Relaxed structures from a DFT study of the reaction GaCl3(g) → GaCl2* + Cl* (dissociative adsorption; GaCl2 goes to the Ga adatom and Cl to the Ga rest atom) at an adatom and the nearest rest atom (bare Ga and bare Ga) on clean GaN(0001)-2×2 with Ga adatoms

They can include metastable forms and reference structures, such as a clean host or a free molecule. Learned potentials proposed many of the starting structures, and made any amorphous part.

A slab (B3Cl3F9Ga52H9N48), relaxed in r2SCAN+rVV10 with the first 45 atoms held:
124
Lattice="11.0051 0 0 -5.5026 9.5307 0 0 0 27.5" pbc="T T F"
F 3.091 1.156 6
F 8.459 2.099 6
F -0.544 3.099 6
F -2.412 4.332 6
F 2.956 5.276 6
F 4.958 6.276 6
F 3.091 7.509 6
F -2.546 8.453 6
F -0.544 9.453 6
B 3.668 0 6.457
B -1.834 3.177 6.457
B 3.668 6.354 6.457
H 9.171 0 6.987
H 0.917 1.588 6.987
H 6.42 1.588 6.987
H 3.668 3.177 6.987
H 0.917 4.765 6.987
H 6.42 4.765 6.987
H -1.834 6.354 6.987
H -4.585 7.942 6.987
H 0.917 7.942 6.987
N 3.668 0 7.997
N 9.171 0 7.997
N 0.917 1.588 7.997
N 6.42 1.588 7.997
N -1.834 3.177 7.997
N 3.668 3.177 7.997
N 0.917 4.765 7.997
N 6.42 4.765 7.997
N -1.834 6.354 7.997
N 3.668 6.354 7.997
N -4.585 7.942 7.997
N 0.917 7.942 7.997
Ga 1.834 0 8.635
Ga 7.337 0 8.635
Ga -0.917 1.588 8.635
Ga 4.586 1.588 8.635
Ga 1.834 3.177 8.635
Ga 7.337 3.177 8.635
Ga -0.917 4.765 8.635
Ga 4.585 4.765 8.635
Ga -3.668 6.354 8.635
Ga 1.834 6.354 8.635
Ga -0.917 7.942 8.635
Ga 4.585 7.942 8.635
N 1.827 0.005 10.575
N -0.909 1.584 10.574
N 4.588 1.595 10.579
N 1.832 3.17 10.568
N 7.329 3.18 10.581
N -0.916 4.768 10.575
N 4.595 4.757 10.58
N 1.826 6.357 10.577
N 7.331 6.351 10.57
N -0.909 7.941 10.579
N 4.59 7.951 10.577
N 1.833 9.53 10.572
Ga 3.663 0.002 11.213
Ga 9.175 0.007 11.228
Ga 0.914 1.584 11.249
Ga 6.419 1.591 11.227
Ga 3.665 3.178 11.228
Ga 9.171 3.169 11.213
Ga 0.918 4.763 11.218
Ga 6.421 4.764 11.25
Ga -1.834 6.356 11.214
Ga 3.671 6.353 11.2
Ga -4.582 7.949 11.227
Ga 0.918 7.942 11.242
N 0.92 4.756 13.147
N 3.672 6.347 13.14
N -1.84 6.36 13.143
N 3.659 0.004 13.158
N 9.173 0.013 13.161
N 0.912 1.581 13.199
N 6.42 1.59 13.166
N 3.657 3.18 13.165
N 9.171 3.162 13.155
N 6.425 4.767 13.22
N 0.923 7.942 13.205
N -4.575 7.953 13.16
Ga 7.359 0.025 13.815
Ga 4.58 1.591 13.808
Ga 7.36 3.15 13.824
Ga 1.824 3.18 13.83
Ga -0.921 4.764 13.786
Ga 4.556 4.766 13.81
Ga 1.854 6.317 13.798
Ga -3.65 6.392 13.818
Ga -0.948 7.943 13.797
Ga 4.586 7.943 13.795
Ga 10.079 1.589 13.863
Ga -3.664 9.525 13.857
N 4.577 1.608 15.714
N -0.93 4.771 15.654
N 4.584 7.94 15.664
N 7.345 0.027 15.786
N 10.072 1.587 15.822
N 1.826 3.182 15.769
N 7.348 3.157 15.813
N 4.567 4.759 15.793
N 1.856 6.32 15.763
N -3.648 6.392 15.788
N -0.937 7.946 15.759
N -3.656 9.521 15.819
Ga 6.432 4.785 16.094
Ga 0.927 7.927 16.069
Ga 0.911 1.59 16.366
Ga 3.658 3.158 16.442
Ga 3.673 0.008 16.508
Ga 6.401 1.598 16.521
Ga 0.887 4.764 16.513
Ga -1.812 6.342 16.537
Ga 3.675 6.377 16.547
Ga 6.389 7.948 16.549
Ga 3.683 9.506 16.546
Ga -1.805 3.203 16.557
Ga -0.888 4.791 18.192
Ga 4.575 7.923 18.201
Ga 4.986 0.869 18.409
Cl 1.12 1.645 18.692
Ga 3.018 3.136 18.87
Cl 4.297 1.722 20.416
Cl 2.421 4.58 20.353

A slab (B3Cl3F9Ga52H9N48), relaxed in r2SCAN+rVV10 with the first 45 atoms held:
124
Lattice="11.0051 0 0 -5.5026 9.5307 0 0 0 27.5" pbc="T T F"
F 3.091 1.156 6
F 8.459 2.099 6
F -0.544 3.099 6
F -2.412 4.332 6
F 2.956 5.276 6
F 4.958 6.276 6
F 3.091 7.509 6
F -2.546 8.453 6
F -0.544 9.453 6
B 3.668 0 6.457
B -1.834 3.177 6.457
B 3.668 6.354 6.457
H 9.171 0 6.987
H 0.917 1.588 6.987
H 6.42 1.588 6.987
H 3.668 3.177 6.987
H 0.917 4.765 6.987
H 6.42 4.765 6.987
H -1.834 6.354 6.987
H -4.585 7.942 6.987
H 0.917 7.942 6.987
N 3.668 0 7.997
N 9.171 0 7.997
N 0.917 1.588 7.997
N 6.42 1.588 7.997
N -1.834 3.177 7.997
N 3.668 3.177 7.997
N 0.917 4.765 7.997
N 6.42 4.765 7.997
N -1.834 6.354 7.997
N 3.668 6.354 7.997
N -4.585 7.942 7.997
N 0.917 7.942 7.997
Ga 1.834 0 8.635
Ga 7.337 0 8.635
Ga -0.917 1.588 8.635
Ga 4.586 1.588 8.635
Ga 1.834 3.177 8.635
Ga 7.337 3.177 8.635
Ga -0.917 4.765 8.635
Ga 4.585 4.765 8.635
Ga -3.668 6.354 8.635
Ga 1.834 6.354 8.635
Ga -0.917 7.942 8.635
Ga 4.585 7.942 8.635
N 1.823 0.001 10.58
N -0.912 1.579 10.579
N 4.59 1.593 10.577
N 1.83 3.172 10.565
N 7.331 3.176 10.573
N -0.915 4.771 10.576
N 4.593 4.761 10.577
N -3.67 6.357 10.566
N 1.826 6.36 10.581
N -0.909 7.939 10.581
N 4.59 7.951 10.579
N 1.835 9.528 10.578
Ga 3.663 0.001 11.207
Ga 9.175 0 11.238
Ga 0.913 1.587 11.243
Ga 6.422 1.593 11.227
Ga 3.665 3.177 11.219
Ga 9.171 3.172 11.211
Ga 0.919 4.764 11.22
Ga 6.429 4.764 11.23
Ga -1.836 6.356 11.222
Ga 3.671 6.357 11.206
Ga 0.915 7.943 11.247
Ga 6.418 7.943 11.239
N 3.659 3.177 13.149
N 9.171 3.168 13.149
N 3.672 6.353 13.149
N 3.656 0.004 13.153
N 0.911 1.591 13.191
N 6.426 1.594 13.168
N 0.926 4.759 13.15
N 6.443 4.766 13.17
N -1.843 6.36 13.154
N 0.912 7.947 13.218
N 6.416 7.939 13.182
N 3.67 9.528 13.186
Ga 7.349 0.03 13.819
Ga 4.581 1.594 13.79
Ga 10.076 1.597 13.842
Ga 1.836 3.185 13.833
Ga 7.356 3.174 13.834
Ga -0.916 4.764 13.792
Ga 4.596 4.758 13.777
Ga 1.851 6.321 13.801
Ga -3.659 6.36 13.838
Ga -0.964 7.946 13.808
Ga 4.581 7.929 13.837
Ga -3.672 9.528 13.828
N 4.577 1.604 15.694
N -0.91 4.774 15.661
N 4.614 4.752 15.685
N 7.325 0.021 15.815
N 10.062 1.576 15.792
N 1.834 3.186 15.781
N 7.363 3.169 15.786
N 1.842 6.338 15.771
N -3.65 6.358 15.793
N 4.558 7.897 15.773
N -0.968 7.964 15.788
N -3.687 9.52 15.779
Ga 0.888 7.929 16.077
Ga 0.905 1.603 16.347
Ga 6.431 4.758 16.332
Ga 3.672 3.198 16.442
Ga 3.627 0.036 16.5
Ga 6.414 1.64 16.517
Ga -1.811 3.2 16.532
Ga 0.898 4.76 16.544
Ga 3.671 6.289 16.489
Ga 6.427 7.899 16.482
Ga 3.638 9.512 16.508
Ga -1.819 6.334 16.551
Ga 4.639 1.513 18.211
Ga -0.913 4.765 18.195
Ga 5.146 8.852 18.369
Ga 3.741 4.802 18.538
Cl 6.256 4.846 18.613
Cl 0.866 1.478 18.656
Cl 3.316 4.589 20.645
